Relaxed structures from a DFT study of GeF4 adsorbed on bare Cu(111)

They can include metastable forms and reference structures, such as a clean host or a free molecule. Learned potentials proposed many of the starting structures, and made any amorphous part.

A slab (64 Cu, 4 F and 1 Ge atoms), relaxed in r2SCAN+rVV10 with the first 32 atoms held:
69
Lattice="10.07 0 0 -5.035 8.7209 0 0 0 23" pbc="T T F"
Cu 0 1.454 5
Cu 2.518 1.454 5
Cu 5.035 1.454 5
Cu 7.553 1.454 5
Cu -1.259 3.634 5
Cu 1.259 3.634 5
Cu 3.776 3.634 5
Cu 6.294 3.634 5
Cu -2.518 5.814 5
Cu 0 5.814 5
Cu 2.518 5.814 5
Cu 5.035 5.814 5
Cu -3.776 7.994 5
Cu -1.259 7.994 5
Cu 1.259 7.994 5
Cu 3.776 7.994 5
Cu 1.259 0.727 7.056
Cu 3.776 0.727 7.056
Cu 6.294 0.727 7.056
Cu 8.811 0.727 7.056
Cu 0 2.907 7.056
Cu 2.518 2.907 7.056
Cu 5.035 2.907 7.056
Cu 7.553 2.907 7.056
Cu -1.259 5.087 7.056
Cu 1.259 5.087 7.056
Cu 3.776 5.087 7.056
Cu 6.294 5.087 7.056
Cu -2.518 7.267 7.056
Cu 0 7.267 7.056
Cu 2.518 7.267 7.056
Cu 5.035 7.267 7.056
Cu 2.487 0.021 9.089
Cu 5.016 0.034 9.131
Cu 7.524 0.011 9.126
Cu 10.023 0.016 9.118
Cu 1.225 2.198 9.091
Cu 3.763 2.19 9.118
Cu 6.256 2.192 9.103
Cu 8.779 2.201 9.08
Cu -0.031 4.375 9.088
Cu 2.486 4.379 9.085
Cu 5.004 4.375 9.095
Cu 7.522 4.37 9.098
Cu -1.286 6.562 9.092
Cu 1.226 6.568 9.102
Cu 3.744 6.58 9.124
Cu 6.264 6.559 9.095
Cu -0.016 1.499 11.116
Cu 2.461 1.477 11.112
Cu 7.555 1.532 11.082
Cu -1.288 3.671 11.127
Cu 1.218 3.658 11.122
Cu 3.724 3.676 11.115
Cu 6.261 3.685 11.119
Cu -2.551 5.834 11.128
Cu -0.055 5.812 11.109
Cu 2.478 5.806 11.11
Cu 5.012 5.822 11.118
Cu -3.792 8.01 11.116
Cu -1.323 8.004 11.109
Cu 1.195 7.96 11.142
Cu 4.959 1.504 11.207
Cu 3.782 7.988 11.212
F 5.367 1.679 13.173
F 1.2 8.003 13.248
F 3.714 8.431 13.174
Ge 7.151 0.858 13.258
F 7.359 1.215 14.917

A slab (64 Cu, 4 F and 1 Ge atoms), relaxed in r2SCAN+rVV10 with the first 32 atoms held:
69
Lattice="10.07 0 0 -5.035 8.7209 0 0 0 23" pbc="T T F"
Cu 0 1.454 5
Cu 2.518 1.454 5
Cu 5.035 1.454 5
Cu 7.553 1.454 5
Cu -1.259 3.634 5
Cu 1.259 3.634 5
Cu 3.776 3.634 5
Cu 6.294 3.634 5
Cu -2.518 5.814 5
Cu 0 5.814 5
Cu 2.518 5.814 5
Cu 5.035 5.814 5
Cu -3.776 7.994 5
Cu -1.259 7.994 5
Cu 1.259 7.994 5
Cu 3.776 7.994 5
Cu 1.259 0.727 7.056
Cu 3.776 0.727 7.056
Cu 6.294 0.727 7.056
Cu 8.811 0.727 7.056
Cu 0 2.907 7.056
Cu 2.518 2.907 7.056
Cu 5.035 2.907 7.056
Cu 7.553 2.907 7.056
Cu -1.259 5.087 7.056
Cu 1.259 5.087 7.056
Cu 3.776 5.087 7.056
Cu 6.294 5.087 7.056
Cu -2.518 7.267 7.056
Cu 0 7.267 7.056
Cu 2.518 7.267 7.056
Cu 5.035 7.267 7.056
Cu 2.481 0.021 9.097
Cu 4.999 0.021 9.096
Cu 7.516 0.021 9.096
Cu 10.033 0.021 9.096
Cu 1.222 2.201 9.096
Cu 3.74 2.201 9.098
Cu 6.257 2.201 9.097
Cu 8.774 2.202 9.1
Cu -0.037 4.382 9.1
Cu 2.481 4.382 9.097
Cu 4.998 4.382 9.097
Cu 7.516 4.382 9.1
Cu -1.296 6.561 9.1
Cu 1.221 6.561 9.1
Cu 3.74 6.562 9.096
Cu 6.258 6.561 9.099
Cu -0.044 1.478 11.125
Cu 2.472 1.48 11.129
Cu 4.989 1.48 11.13
Cu 7.504 1.478 11.125
Cu -1.305 3.66 11.132
Cu 1.216 3.658 11.123
Cu 3.73 3.66 11.129
Cu 6.244 3.659 11.122
Cu -2.564 5.841 11.133
Cu -0.046 5.84 11.132
Cu 2.475 5.84 11.125
Cu 4.986 5.84 11.125
Cu -3.823 8.024 11.124
Cu -1.305 8.025 11.122
Cu 1.213 8.024 11.125
Cu 3.73 8.021 11.127
F -1.357 3.482 13.926
F 0.129 5.867 13.92
F -2.679 5.965 13.921
Ge -1.303 5.105 14.425
F -1.304 5.109 16.116

A slab (64 Cu, 4 F and 1 Ge atoms), relaxed in r2SCAN+rVV10 with the first 32 atoms held:
69
Lattice="10.07 0 0 -5.035 8.7209 0 0 0 23" pbc="T T F"
Cu 0 1.454 5
Cu 2.518 1.454 5
Cu 5.035 1.454 5
Cu 7.553 1.454 5
Cu -1.259 3.634 5
Cu 1.259 3.634 5
Cu 3.776 3.634 5
Cu 6.294 3.634 5
Cu -2.518 5.814 5
Cu 0 5.814 5
Cu 2.518 5.814 5
Cu 5.035 5.814 5
Cu -3.776 7.994 5
Cu -1.259 7.994 5
Cu 1.259 7.994 5
Cu 3.776 7.994 5
Cu 1.259 0.727 7.056
Cu 3.776 0.727 7.056
Cu 6.294 0.727 7.056
Cu 8.811 0.727 7.056
Cu 0 2.907 7.056
Cu 2.518 2.907 7.056
Cu 5.035 2.907 7.056
Cu 7.553 2.907 7.056
Cu -1.259 5.087 7.056
Cu 1.259 5.087 7.056
Cu 3.776 5.087 7.056
Cu 6.294 5.087 7.056
Cu -2.518 7.267 7.056
Cu 0 7.267 7.056
Cu 2.518 7.267 7.056
Cu 5.035 7.267 7.056
Cu 2.489 0.019 9.089
Cu 5.004 0.01 9.086
Cu 7.521 0.014 9.083
Cu 10.042 0.015 9.078
Cu 1.23 2.208 9.108
Cu 3.745 2.196 9.089
Cu 6.266 2.211 9.109
Cu 8.783 2.208 9.104
Cu -0.033 4.379 9.126
Cu 2.473 4.385 9.124
Cu 5.019 4.372 9.106
Cu 7.527 4.382 9.112
Cu -1.289 6.548 9.11
Cu 1.23 6.553 9.098
Cu 3.735 6.553 9.098
Cu 6.279 6.553 9.103
Cu -0.039 1.445 11.109
Cu 7.51 1.441 11.104
Cu 2.489 1.459 11.117
Cu 4.991 1.466 11.119
Cu -1.288 3.609 11.134
Cu 3.747 3.639 11.107
Cu 4.991 5.85 11.091
Cu -0.045 5.885 11.128
Cu -3.819 8.026 11.115
Cu -1.301 8.041 11.12
Cu 1.22 8.044 11.103
Cu 3.746 8.031 11.106
Cu 1.232 3.608 11.169
Cu 6.221 3.621 11.175
Cu -2.569 5.884 11.166
Cu 2.521 5.852 11.163
F 7.529 4.391 12.584
Ge 0.588 5.482 13.312
F 0.941 3.711 13.371
F 2.331 5.967 13.364
F 0.144 5.773 14.945

A slab (64 Cu, 4 F and 1 Ge atoms), relaxed in r2SCAN+rVV10 with the first 32 atoms held:
69
Lattice="10.07 0 0 -5.035 8.7209 0 0 0 23" pbc="T T F"
Cu 0 1.454 5
Cu 2.518 1.454 5
Cu 5.035 1.454 5
Cu 7.553 1.454 5
Cu -1.259 3.634 5
Cu 1.259 3.634 5
Cu 3.776 3.634 5
Cu 6.294 3.634 5
Cu -2.518 5.814 5
Cu 0 5.814 5
Cu 2.518 5.814 5
Cu 5.035 5.814 5
Cu -3.776 7.994 5
Cu -1.259 7.994 5
Cu 1.259 7.994 5
Cu 3.776 7.994 5
Cu 1.259 0.727 7.056
Cu 3.776 0.727 7.056
Cu 6.294 0.727 7.056
Cu 8.811 0.727 7.056
Cu 0 2.907 7.056
Cu 2.518 2.907 7.056
Cu 5.035 2.907 7.056
Cu 7.553 2.907 7.056
Cu -1.259 5.087 7.056
Cu 1.259 5.087 7.056
Cu 3.776 5.087 7.056
Cu 6.294 5.087 7.056
Cu -2.518 7.267 7.056
Cu 0 7.267 7.056
Cu 2.518 7.267 7.056
Cu 5.035 7.267 7.056
Cu 2.494 0.004 9.121
Cu 5.005 0.01 9.103
Cu 7.505 0.01 9.11
Cu 10.052 0.013 9.102
Cu 1.226 2.195 9.085
Cu 3.748 2.194 9.082
Cu 6.268 2.199 9.085
Cu 8.782 2.197 9.081
Cu -0.034 4.396 9.119
Cu 2.488 4.376 9.088
Cu 5.011 4.389 9.11
Cu 7.523 4.383 9.089
Cu -1.291 6.557 9.116
Cu 1.22 6.564 9.105
Cu 3.759 6.556 9.104
Cu 6.264 6.561 9.128
Cu -0.045 1.491 11.113
Cu 2.478 1.506 11.109
Cu 5 1.507 11.095
Cu 7.523 1.487 11.115
Cu -1.294 3.624 11.123
Cu 1.23 3.64 11.121
Cu 3.727 3.639 11.115
Cu 6.255 3.628 11.109
Cu -2.546 5.78 11.127
Cu 2.486 5.815 11.087
Cu 3.738 8.027 11.105
Cu -1.325 8.062 11.135
Cu -0.026 5.765 11.166
Cu 4.954 5.818 11.171
Cu -3.83 8.061 11.169
Cu 1.273 8.055 11.164
F -0.028 7.279 12.545
Ge -3.177 6.184 13.314
F 5.152 5.699 13.371
F -3.53 7.954 13.377
F -2.724 5.89 14.944

A slab (64 Cu, 4 F and 1 Ge atoms), relaxed in r2SCAN+rVV10 with the first 32 atoms held:
69
Lattice="10.07 0 0 -5.035 8.7209 0 0 0 23" pbc="T T F"
Cu 0 1.454 5
Cu 2.518 1.454 5
Cu 5.035 1.454 5
Cu 7.553 1.454 5
Cu -1.259 3.634 5
Cu 1.259 3.634 5
Cu 3.776 3.634 5
Cu 6.294 3.634 5
Cu -2.518 5.814 5
Cu 0 5.814 5
Cu 2.518 5.814 5
Cu 5.035 5.814 5
Cu -3.776 7.994 5
Cu -1.259 7.994 5
Cu 1.259 7.994 5
Cu 3.776 7.994 5
Cu 1.259 0.727 7.056
Cu 3.776 0.727 7.056
Cu 6.294 0.727 7.056
Cu 8.811 0.727 7.056
Cu 0 2.907 7.056
Cu 2.518 2.907 7.056
Cu 5.035 2.907 7.056
Cu 7.553 2.907 7.056
Cu -1.259 5.087 7.056
Cu 1.259 5.087 7.056
Cu 3.776 5.087 7.056
Cu 6.294 5.087 7.056
Cu -2.518 7.267 7.056
Cu 0 7.267 7.056
Cu 2.518 7.267 7.056
Cu 5.035 7.267 7.056
Cu 2.501 0.006 9.101
Cu 5.007 0.013 9.114
Cu 7.513 0.006 9.109
Cu 10.041 0.017 9.079
Cu 1.228 2.206 9.093
Cu 3.757 2.191 9.107
Cu 6.255 2.192 9.11
Cu 8.783 2.197 9.081
Cu -0.02 4.387 9.119
Cu 2.48 4.381 9.1
Cu 5.004 4.384 9.092
Cu 7.526 4.38 9.085
Cu -1.279 6.564 9.123
Cu 1.226 6.56 9.131
Cu 3.741 6.553 9.098
Cu 6.26 6.557 9.088
Cu -0.045 1.463 11.11
Cu 2.459 1.474 11.09
Cu 7.545 1.495 11.104
Cu -1.316 3.639 11.106
Cu 1.218 3.611 11.15
Cu 3.758 3.661 11.103
Cu 6.264 3.669 11.12
Cu -2.583 5.827 11.11
Cu 5.015 5.84 11.128
Cu 2.533 5.851 11.149
Cu -3.827 8.016 11.115
Cu 3.764 8.03 11.118
Cu 5.012 1.529 11.166
Cu -0.083 5.813 11.158
Cu -1.344 8.003 11.166
Cu 1.273 8.026 11.154
F 4.975 0.036 12.564
Ge 1.828 5.431 13.305
F 0.082 5.886 13.334
F 1.504 3.665 13.402
F 2.279 5.766 14.929

A slab (64 Cu, 4 F and 1 Ge atoms), relaxed in rev-vdW-DF2 with the first 32 atoms held:
69
Lattice="10.204 0 0 -5.102 8.8369 0 0 0 23.3059" pbc="T T F"
Cu 0 1.473 5.066
Cu 2.551 1.473 5.066
Cu 5.102 1.473 5.066
Cu 7.653 1.473 5.066
Cu -1.276 3.682 5.066
Cu 1.276 3.682 5.066
Cu 3.826 3.682 5.066
Cu 6.378 3.682 5.066
Cu -2.551 5.891 5.066
Cu 0 5.891 5.066
Cu 2.551 5.891 5.066
Cu 5.102 5.891 5.066
Cu -3.826 8.1 5.066
Cu -1.276 8.1 5.066
Cu 1.276 8.1 5.066
Cu 3.826 8.1 5.066
Cu 1.276 0.737 7.15
Cu 3.826 0.737 7.15
Cu 6.378 0.737 7.15
Cu 8.928 0.737 7.15
Cu 0 2.946 7.15
Cu 2.551 2.946 7.15
Cu 5.102 2.946 7.15
Cu 7.653 2.946 7.15
Cu -1.276 5.155 7.15
Cu 1.276 5.155 7.15
Cu 3.826 5.155 7.15
Cu 6.378 5.155 7.15
Cu -2.551 7.364 7.15
Cu 0 7.364 7.15
Cu 2.552 7.364 7.15
Cu 5.102 7.364 7.15
Cu 2.525 0.018 9.207
Cu 5.087 0.032 9.25
Cu 7.628 0.008 9.249
Cu 10.161 0.012 9.235
Cu 1.246 2.223 9.208
Cu 3.817 2.215 9.236
Cu 6.345 2.215 9.226
Cu 8.898 2.223 9.203
Cu -0.027 4.43 9.204
Cu 2.524 4.433 9.202
Cu 5.075 4.429 9.212
Cu 7.626 4.425 9.215
Cu -1.299 6.645 9.209
Cu 6.351 6.643 9.213
Cu 1.246 6.651 9.219
Cu 3.798 6.665 9.242
Cu 7.661 1.543 11.24
Cu -0.008 1.513 11.261
Cu 2.499 1.49 11.259
Cu 5.028 1.518 11.348
Cu -1.299 3.714 11.272
Cu 1.241 3.7 11.269
Cu 3.779 3.72 11.26
Cu 6.353 3.729 11.262
Cu -2.578 5.905 11.276
Cu -0.05 5.881 11.256
Cu 2.517 5.875 11.254
Cu 5.087 5.892 11.264
Cu -3.833 8.109 11.261
Cu -1.335 8.102 11.254
Cu 1.215 8.057 11.281
Cu 3.842 8.086 11.353
F 5.429 1.725 13.316
F 3.802 8.531 13.322
F 1.219 8.101 13.4
Ge 7.259 0.868 13.46
F 7.426 1.158 15.163

A slab (64 Cu, 4 F and 1 Ge atoms), relaxed in vdW-DF2 with the first 32 atoms held:
69
Lattice="10.6168 0 0 -5.3084 9.1944 0 0 0 24.2489" pbc="T T F"
Cu 0 1.533 5.271
Cu 2.655 1.533 5.271
Cu 5.308 1.533 5.271
Cu 7.963 1.533 5.271
Cu -1.327 3.831 5.271
Cu 1.327 3.831 5.271
Cu 3.981 3.831 5.271
Cu 6.636 3.831 5.271
Cu -2.655 6.13 5.271
Cu 0 6.13 5.271
Cu 2.655 6.13 5.271
Cu 5.308 6.13 5.271
Cu -3.981 8.428 5.271
Cu -1.327 8.428 5.271
Cu 1.327 8.428 5.271
Cu 3.981 8.428 5.271
Cu 1.327 0.766 7.439
Cu 3.981 0.766 7.439
Cu 6.636 0.766 7.439
Cu 9.289 0.766 7.439
Cu 0 3.065 7.439
Cu 2.655 3.065 7.439
Cu 5.308 3.065 7.439
Cu 7.963 3.065 7.439
Cu -1.327 5.363 7.439
Cu 1.327 5.363 7.439
Cu 3.981 5.363 7.439
Cu 6.636 5.363 7.439
Cu -2.655 7.662 7.439
Cu 0 7.662 7.439
Cu 2.655 7.662 7.439
Cu 5.308 7.662 7.439
Cu 2.641 0.012 9.569
Cu 5.31 0.031 9.636
Cu 10.581 0.002 9.61
Cu 1.312 2.305 9.566
Cu 3.991 2.293 9.61
Cu 6.618 2.288 9.618
Cu 9.265 2.298 9.581
Cu -0.01 4.601 9.563
Cu 2.64 4.604 9.561
Cu 5.291 4.599 9.572
Cu 7.948 4.598 9.577
Cu -1.337 6.907 9.575
Cu 1.31 6.917 9.585
Cu 3.964 6.937 9.621
Cu 6.62 6.904 9.579
Cu 7.947 0.004 9.66
Cu 2.61 1.538 11.715
Cu 0.031 1.575 11.703
Cu 8.011 1.632 11.729
Cu 1.313 3.838 11.727
Cu -1.324 3.867 11.718
Cu 3.943 3.871 11.711
Cu 6.631 3.894 11.703
Cu -2.663 6.135 11.738
Cu -0.043 6.088 11.708
Cu 2.64 6.085 11.703
Cu 5.318 6.11 11.721
Cu 1.257 8.32 11.723
Cu -3.955 8.423 11.715
Cu -1.385 8.412 11.705
Cu 5.214 1.585 11.813
Cu 4.048 8.376 11.819
F 5.645 1.803 13.772
F 1.314 8.46 13.815
F 4.006 8.859 13.776
Ge 7.584 0.915 14.084
F 7.6 0.945 15.859

The free adsorbate (4 F and 1 Ge atoms), relaxed in rev-vdW-DF2:
5
pbc="F F F"
Ge 0.001 0 -0.001
F 1.231 -0.917 -0.753
F 0.51 1.623 0.149
F -0.321 -0.64 1.55
F -1.42 -0.067 -0.945

The free adsorbate (4 F and 1 Ge atoms), relaxed in vdW-DF2:
5
pbc="F F F"
Ge 0.001 0 -0.001
F 1.247 -0.931 -0.763
F 0.518 1.647 0.151
F -0.325 -0.65 1.573
F -1.441 -0.068 -0.96

A slab (64 Cu, 4 F and 1 Ge atoms), relaxed in rev-vdW-DF2 with the first 32 atoms held:
69
Lattice="10.204 0 0 -5.102 8.8369 0 0 0 23.3059" pbc="T T F"
Cu 0 1.473 5.066
Cu 2.551 1.473 5.066
Cu 5.102 1.473 5.066
Cu 7.653 1.473 5.066
Cu -1.276 3.682 5.066
Cu 1.276 3.682 5.066
Cu 3.826 3.682 5.066
Cu 6.378 3.682 5.066
Cu -2.551 5.891 5.066
Cu 0 5.891 5.066
Cu 2.551 5.891 5.066
Cu 5.102 5.891 5.066
Cu -3.826 8.1 5.066
Cu -1.276 8.1 5.066
Cu 1.276 8.1 5.066
Cu 3.826 8.1 5.066
Cu 1.276 0.737 7.15
Cu 3.826 0.737 7.15
Cu 6.378 0.737 7.15
Cu 8.928 0.737 7.15
Cu 0 2.946 7.15
Cu 2.551 2.946 7.15
Cu 5.102 2.946 7.15
Cu 7.653 2.946 7.15
Cu -1.276 5.155 7.15
Cu 1.276 5.155 7.15
Cu 3.826 5.155 7.15
Cu 6.378 5.155 7.15
Cu -2.551 7.364 7.15
Cu 0 7.364 7.15
Cu 2.552 7.364 7.15
Cu 5.102 7.364 7.15
Cu 2.531 0.003 9.237
Cu 5.077 0.007 9.221
Cu 7.609 0.007 9.227
Cu 10.189 0.011 9.219
Cu 1.246 2.222 9.202
Cu 3.803 2.221 9.199
Cu 6.356 2.225 9.201
Cu 8.903 2.223 9.197
Cu 2.525 4.431 9.205
Cu 5.081 4.445 9.227
Cu 7.627 4.441 9.212
Cu -0.029 4.452 9.236
Cu -1.305 6.642 9.238
Cu 1.24 6.649 9.224
Cu 3.814 6.641 9.221
Cu 6.353 6.645 9.252
Cu 5.074 1.523 11.241
Cu 2.526 5.888 11.232
Cu -0.04 1.508 11.26
Cu 2.518 1.525 11.254
Cu 7.63 1.503 11.262
Cu -1.305 3.668 11.267
Cu 1.253 3.684 11.268
Cu 3.783 3.683 11.261
Cu 6.345 3.672 11.251
Cu -0.019 5.832 11.306
Cu -2.572 5.855 11.282
Cu 5.027 5.89 11.313
Cu 3.793 8.13 11.25
Cu -3.876 8.168 11.309
Cu -1.341 8.169 11.274
Cu 1.299 8.16 11.308
F -0.03 7.366 12.704
F 5.23 5.766 13.514
Ge -3.196 6.269 13.525
F -3.581 8.071 13.525
F -2.817 6.015 15.209

A slab (64 Cu, 4 F and 1 Ge atoms), relaxed in vdW-DF2 with the first 32 atoms held:
69
Lattice="10.6168 0 0 -5.3084 9.1944 0 0 0 24.2489" pbc="T T F"
Cu 0 1.533 5.271
Cu 2.655 1.533 5.271
Cu 5.308 1.533 5.271
Cu 7.963 1.533 5.271
Cu -1.327 3.831 5.271
Cu 1.327 3.831 5.271
Cu 3.981 3.831 5.271
Cu 6.636 3.831 5.271
Cu -2.655 6.13 5.271
Cu 0 6.13 5.271
Cu 2.655 6.13 5.271
Cu 5.308 6.13 5.271
Cu -3.981 8.428 5.271
Cu -1.327 8.428 5.271
Cu 1.327 8.428 5.271
Cu 3.981 8.428 5.271
Cu 1.327 0.766 7.439
Cu 3.981 0.766 7.439
Cu 6.636 0.766 7.439
Cu 9.289 0.766 7.439
Cu 0 3.065 7.439
Cu 2.655 3.065 7.439
Cu 5.308 3.065 7.439
Cu 7.963 3.065 7.439
Cu -1.327 5.363 7.439
Cu 1.327 5.363 7.439
Cu 3.981 5.363 7.439
Cu 6.636 5.363 7.439
Cu -2.655 7.662 7.439
Cu 0 7.662 7.439
Cu 2.655 7.662 7.439
Cu 5.308 7.662 7.439
Cu 5.296 0.003 9.594
Cu 1.31 2.301 9.555
Cu 3.969 2.304 9.557
Cu 6.622 2.307 9.56
Cu 9.28 2.302 9.554
Cu -0.016 4.631 9.602
Cu 2.64 4.601 9.56
Cu 5.293 4.626 9.599
Cu 7.949 4.601 9.563
Cu -1.328 6.914 9.604
Cu 1.303 6.915 9.603
Cu 3.984 6.918 9.619
Cu 6.606 6.918 9.621
Cu -2.666 9.187 9.614
Cu 2.635 9.187 9.615
Cu 5.294 9.193 9.611
Cu -0.015 1.586 11.689
Cu 2.636 1.584 11.703
Cu 5.296 1.596 11.687
Cu 7.952 1.586 11.699
Cu -1.352 3.812 11.722
Cu 1.326 3.815 11.725
Cu 3.954 3.817 11.713
Cu 6.632 3.82 11.713
Cu -2.668 6.085 11.661
Cu 2.646 6.083 11.657
Cu -1.411 8.511 11.744
Cu 1.381 8.517 11.744
Cu -0.022 6.001 11.783
Cu 5.296 6.087 11.786
Cu -3.988 8.461 11.772
Cu 3.961 8.456 11.768
F 0.006 7.656 13.11
F 5.289 6.089 13.984
F -3.96 8.463 13.965
F 3.917 8.462 13.957
Ge 5.285 7.68 15.066
